Relaxed surfaces of ZnCa4Cd3Hf8O24 (Pmc21)

Miller indices refer to the conventional cell with roughly a = 31.9 Å, b = 5.5 Å, c = 5.7 Å. A slab's termination, or an adsorbate's site, needn't be the most stable one. Unless it was free, the lattice is the bulk crystal's, which may come from another functional.

A (010) slab (16 Ca, 12 Cd, 32 Hf, 96 O and 4 Zn atoms), relaxed in r2SCAN:
160
Lattice="5.6901 0 0 0 31.87 0 0 0 25.2817" pbc="T T F"
O 3.749 9.856 7.646
O 3.744 14.065 7.641
O 3.744 17.805 7.641
O 3.749 22.014 7.646
O 3.755 6.104 7.662
O 3.755 25.766 7.662
O 3.791 1.708 7.773
O 0.201 11.963 7.846
O 0.201 19.907 7.846
O 3.791 30.162 7.773
O 0.165 4.001 7.913
O 0.165 27.869 7.913
Ca 2.649 11.964 8.147
Ca 2.649 19.906 8.147
Ca 2.695 3.965 8.259
Cd 2.761 7.98 8.272
Cd 2.747 15.935 8.265
Cd 2.761 23.89 8.272
Ca 2.695 27.905 8.259
O 0.438 7.994 8.379
O 0.424 15.935 8.378
O 0.438 23.876 8.379
Zn 3.351 0 8.528
Hf 5.514 5.963 8.52
Hf 5.507 10.025 8.509
Hf 5.501 13.901 8.508
Hf 5.501 17.969 8.508
Hf 5.507 21.845 8.509
Hf 5.514 25.907 8.52
Hf 5.52 2.102 8.688
Hf 5.52 29.768 8.688
O 0.112 0 9.122
O 1.671 5.565 9.617
O 1.648 10.42 9.61
O 1.645 13.52 9.61
O 1.645 18.35 9.61
O 1.648 21.45 9.61
O 1.671 26.305 9.617
O 1.632 2.487 9.693
O 1.632 29.383 9.693
O 4.651 10.361 10.244
O 4.643 13.55 10.238
O 4.643 18.32 10.238
O 4.651 21.509 10.244
O 4.541 2.617 10.272
O 4.668 5.667 10.265
O 4.668 26.203 10.265
O 4.541 29.253 10.272
O 2.882 0 10.531
O 3.181 7.996 10.611
O 3.203 15.935 10.601
O 3.181 23.874 10.611
Zn 0.711 0 11.009
Ca 0.375 4.07 11.222
Hf 2.837 6.014 11.199
Hf 2.821 9.979 11.184
Ca 0.334 11.964 11.216
Hf 2.823 13.952 11.182
Hf 2.823 17.918 11.182
Ca 0.334 19.906 11.216
Hf 2.821 21.891 11.184
Hf 2.837 25.856 11.199
Ca 0.375 27.8 11.222
Hf 2.872 2.004 11.293
Hf 2.872 29.866 11.293
Cd 5.361 8.003 11.467
Cd 5.361 15.935 11.479
Cd 5.361 23.867 11.467
O 2.664 4.017 11.844
O 2.687 11.967 11.806
O 2.687 19.903 11.806
O 2.664 27.853 11.844
O 1.005 1.55 12.209
O 1.005 30.32 12.209
O 1.116 6.469 12.303
O 1.113 9.527 12.31
O 1.117 14.408 12.312
O 1.117 17.462 12.312
O 1.113 22.343 12.31
O 1.116 25.401 12.303
O 3.961 6.469 12.979
O 3.958 9.527 12.972
O 3.962 14.408 12.97
O 3.962 17.462 12.97
O 3.958 22.343 12.972
O 3.961 25.401 12.979
O 3.85 1.55 13.073
O 3.85 30.32 13.073
O 5.509 4.017 13.438
O 5.509 27.853 13.438
O 5.532 11.967 13.476
O 5.532 19.903 13.476
Cd 2.516 8.003 13.815
Cd 2.516 15.935 13.802
Cd 2.516 23.867 13.815
Hf 0.027 2.004 13.988
Hf 0.027 29.866 13.988
Ca 3.22 4.07 14.06
Hf 5.682 6.014 14.083
Hf 5.666 9.979 14.097
Ca 3.179 11.964 14.066
Hf 5.668 13.952 14.099
Hf 5.668 17.918 14.099
Ca 3.179 19.906 14.066
Hf 5.666 21.891 14.097
Hf 5.682 25.856 14.083
Ca 3.22 27.8 14.06
Zn 3.556 0 14.273
O 0.336 7.996 14.67
O 0.357 15.935 14.681
O 0.336 23.874 14.67
O 0.037 0 14.751
O 1.696 2.617 15.01
O 1.823 5.667 15.017
O 1.805 10.361 15.037
O 1.798 13.55 15.044
O 1.798 18.32 15.044
O 1.805 21.509 15.037
O 1.823 26.203 15.017
O 1.696 29.253 15.01
O 4.477 2.487 15.589
O 4.477 29.383 15.589
O 4.516 5.565 15.665
O 4.493 10.42 15.671
O 4.49 13.52 15.672
O 4.49 18.35 15.672
O 4.493 21.45 15.671
O 4.516 26.305 15.665
O 2.957 0 16.16
Hf 2.675 2.102 16.594
Hf 2.675 29.768 16.594
Zn 0.506 0 16.754
Hf 2.669 5.963 16.762
Hf 2.662 10.025 16.772
Hf 2.656 13.901 16.774
Hf 2.656 17.969 16.774
Hf 2.662 21.845 16.772
Hf 2.669 25.907 16.762
O 3.283 7.994 16.903
O 3.269 15.935 16.904
O 3.283 23.876 16.903
Ca 5.54 3.965 17.023
Cd 5.606 7.98 17.009
Cd 5.592 15.935 17.016
Cd 5.606 23.89 17.009
Ca 5.54 27.905 17.023
Ca 5.494 11.964 17.134
Ca 5.494 19.906 17.134
O 3.01 4.001 17.369
O 3.047 11.963 17.436
O 3.047 19.907 17.436
O 3.01 27.869 17.369
O 0.946 1.708 17.508
O 0.946 30.162 17.508
O 0.91 6.104 17.62
O 0.903 9.856 17.635
O 0.899 14.065 17.641
O 0.899 17.805 17.641
O 0.903 22.014 17.635
O 0.91 25.766 17.62

A (001) slab (16 Ca, 12 Cd, 32 Hf, 96 O and 4 Zn atoms), relaxed in r2SCAN with the first 64 atoms held:
160
Lattice="5.514 0 0 0 31.87 0 0 0 26.4002" pbc="T T F"
Cd 4.143 7.946 11.349
Cd 4.143 15.935 11.347
Cd 4.143 23.924 11.349
O 0.78 3.951 11.36
O 0.794 11.941 11.36
O 0.794 19.929 11.36
O 0.78 27.919 11.36
O 2.108 0 11.529
Hf 1.351 1.985 11.645
Hf 1.368 5.947 11.585
Hf 1.37 9.951 11.581
Hf 1.37 13.932 11.581
Hf 1.37 17.938 11.581
Hf 1.37 21.919 11.581
Hf 1.368 25.923 11.585
Hf 1.351 29.885 11.645
Ca 4.024 3.944 11.881
O 1.941 7.948 11.877
Ca 4.042 11.941 11.869
O 1.942 15.935 11.877
Ca 4.042 19.929 11.869
O 1.941 23.922 11.877
Ca 4.024 27.926 11.881
Zn 3.938 0 12.189
O 5.082 1.548 12.563
O 5.131 6.361 12.611
O 5.127 9.541 12.602
O 5.128 14.343 12.602
O 5.128 17.527 12.602
O 5.127 22.329 12.602
O 5.131 25.509 12.611
O 5.082 30.322 12.563
O 2.522 2.479 13.2
O 2.494 5.475 13.239
O 2.493 10.424 13.235
O 2.493 13.459 13.235
O 2.493 18.411 13.235
O 2.493 21.446 13.235
O 2.494 26.395 13.239
O 2.522 29.391 13.2
O 4.734 3.951 14.205
Cd 1.371 7.946 14.194
O 4.72 11.941 14.205
Cd 1.371 15.935 14.192
O 4.72 19.929 14.205
Cd 1.371 23.924 14.194
O 4.734 27.919 14.205
O 3.406 0 14.374
Hf 4.146 5.947 14.431
Hf 4.144 9.951 14.426
Hf 4.144 13.932 14.426
Hf 4.144 17.938 14.426
Hf 4.144 21.919 14.426
Hf 4.146 25.923 14.431
Hf 4.163 1.985 14.49
Hf 4.163 29.885 14.49
Ca 1.49 3.944 14.726
O 3.573 7.948 14.722
Ca 1.472 11.941 14.714
O 3.572 15.935 14.722
Ca 1.472 19.929 14.714
O 3.573 23.922 14.722
Ca 1.49 27.926 14.726
Zn 1.576 0 15.034
O 2.397 25.976 7.735
O 2.362 2.121 7.827
O 2.47 5.948 7.759
O 2.472 9.982 7.77
O 2.468 13.912 7.766
O 2.474 17.973 7.757
O 2.465 21.912 7.76
O 4.614 28.006 8.325
O 4.69 3.943 8.456
Cd 1.623 7.971 8.509
O 4.71 11.945 8.462
Cd 1.623 15.938 8.512
O 4.707 19.944 8.46
Cd 1.599 23.899 8.502
O 3.556 31.698 8.548
Hf 4.047 2.064 8.82
Ca 1.442 4.058 8.787
Ca 1.449 11.96 8.761
Hf 4.078 18.004 8.848
Ca 1.45 19.897 8.764
Hf 4.077 21.856 8.842
Hf 4.023 25.996 8.795
Zn 1.718 0.479 8.878
Hf 4.071 5.899 8.853
Hf 4.081 10.026 8.853
Hf 4.077 13.872 8.851
Ca 1.367 27.701 8.987
Hf 4.293 29.905 9.009
O 3.896 7.949 9.125
O 3.891 15.942 9.121
O 3.876 23.966 9.091
O 0.587 30.214 9.602
O 0.34 1.467 9.742
O 0.475 6.282 9.738
O 0.474 9.584 9.746
O 0.473 14.293 9.744
O 0.48 17.594 9.73
O 0.453 22.333 9.74
O 0.431 25.679 9.707
O 3.039 2.474 10.429
O 3.046 26.454 10.417
O 3.061 29.351 10.37
O 3.089 5.466 10.481
O 3.102 10.424 10.492
O 3.097 13.45 10.484
O 3.094 18.428 10.477
O 3.097 21.456 10.474
O 0.428 30.416 15.33
O 0.5 1.65 15.406
O 0.467 6.268 15.404
O 0.468 9.607 15.395
O 0.471 14.261 15.387
O 0.469 17.593 15.391
O 0.474 22.224 15.359
O 0.436 25.503 15.373
O 3.019 29.454 16.039
O 3.037 2.504 16.071
O 3.059 5.458 16.132
O 3.081 10.414 16.143
O 3.072 13.438 16.131
O 3.088 18.391 16.14
O 3.058 21.403 16.106
O 3.051 26.411 16.124
O 0.803 27.894 16.931
Hf 1.303 9.852 17.144
Hf 1.307 14.039 17.137
Hf 1.303 17.856 17.142
Hf 1.303 22.058 17.121
Hf 1.234 25.916 17.119
Hf 1.267 1.864 17.23
Hf 1.295 6.037 17.163
O 1.104 11.933 17.257
O 1.103 19.915 17.254
O 1.12 3.951 17.383
O 2.22 0.11 17.49
Ca 4.238 3.935 17.512
Ca 4.282 11.947 17.494
Ca 4.282 19.955 17.487
Hf 1.474 29.813 17.484
O 1.959 7.939 17.628
Cd 4.155 7.957 17.603
O 1.97 15.927 17.617
Cd 4.164 15.949 17.62
O 1.954 23.925 17.574
Cd 4.135 23.983 17.732
Ca 4.172 28.086 17.793
Zn 4.141 31.79 17.955
O 5.02 1.706 18.085
O 5.076 6.087 18.115
O 5.105 9.804 18.135
O 5.105 14.071 18.119
O 5.11 17.786 18.142
O 5.096 22.064 18.094
O 5.125 25.772 18.223
O 5.183 30.303 18.176
O 2.495 29.054 18.846
